Relaxed structures: LaMnRuC2

One point defect at a time was put into LaMnRuC2: Mn vacancy; Ru vacancy. The perfect cell has 25 atoms. Its lattice was held, and the atoms relaxed.

LaMnRuC2 (I-4m2), spin-polarized, relaxed in r2SCAN (VASP):
{"group": "I-4m2", "cell": {"a": 3.573, "c": 10.933}, "sites": [["C", "4e", 0, 0, 0.3459], ["La", "2a", 0, 0, 0], ["Mn", "2c", 0, 0.5, 0.25], ["Ru", "2d", 0, 0.5, 0.75]]}

LaMnRuC2 (I-4m2), spin-polarized, relaxed in PBEsol (VASP):
{"group": "I-4m2", "cell": {"a": 3.593, "c": 10.427}, "sites": [["C", "4e", 0, 0, 0.3371], ["La", "2a", 0, 0, 0], ["Mn", "2c", 0, 0.5, 0.25], ["Ru", "2d", 0, 0.5, 0.75]]}

A neutral Mn vacancy in LaMnRuC2 (I-4m2), 25-atom cell, spin-polarized, relaxed in r2SCAN (VASP):
{"group": "I-4", "cell": {"a": 7.988, "c": 10.933}, "sites": [["C", "4e", 0, 0, 0.3426], ["C", "8g", 0.108, 0.2641, 0.1409], ["C", "8g", 0.1186, 0.2999, 0.8306], ["La", "2a", 0, 0, 0], ["La", "8g", 0.1029, 0.2974, 0.502], ["Mn", "8g", 0.0805, 0.813, 0.7528], ["Ru", "2d", 0, 0.5, 0.75], ["Ru", "8g", 0.0974, 0.7607, 0.2498]]}

A neutral Mn vacancy in LaMnRuC2 (I-4m2), 25-atom cell, spin-polarized, relaxed in PBEsol (VASP):
{"group": "I-4", "cell": {"a": 8.034, "c": 10.427}, "sites": [["C", "4e", 0, 0, 0.3367], ["C", "8g", 0.1127, 0.2614, 0.1422], ["C", "8g", 0.1154, 0.2987, 0.8225], ["La", "2a", 0, 0, 0], ["La", "8g", 0.1032, 0.2987, 0.5029], ["Mn", "8g", 0.083, 0.8096, 0.7513], ["Ru", "2d", 0, 0.5, 0.75], ["Ru", "8g", 0.0946, 0.7642, 0.2501]]}

A neutral Ru vacancy in LaMnRuC2 (I-4m2), 25-atom cell, spin-polarized, relaxed in r2SCAN (VASP):
{"group": "I-4", "cell": {"a": 7.988, "c": 10.933}, "sites": [["C", "4e", 0, 0, 0.3489], ["C", "8g", 0.1003, 0.2885, 0.8506], ["C", "8g", 0.1113, 0.3012, 0.1578], ["La", "2a", 0, 0, 0], ["La", "8g", 0.0992, 0.3003, 0.5022], ["Mn", "2c", 0, 0.5, 0.25], ["Mn", "8g", 0.0978, 0.7754, 0.7487], ["Ru", "8g", 0.091, 0.808, 0.2463]]}

A neutral Ru vacancy in LaMnRuC2 (I-4m2), 25-atom cell, spin-polarized, relaxed in PBEsol (VASP):
{"group": "I-4", "cell": {"a": 8.034, "c": 10.427}, "sites": [["C", "4e", 0, 0, 0.3355], ["C", "8g", 0.0978, 0.3024, 0.8293], ["C", "8g", 0.1059, 0.294, 0.1609], ["La", "2a", 0, 0, 0], ["La", "8g", 0.0914, 0.3039, 0.5067], ["Mn", "2c", 0, 0.5, 0.25], ["Mn", "8g", 0.0969, 0.7867, 0.7504], ["Ru", "8g", 0.0975, 0.8003, 0.2483]]}
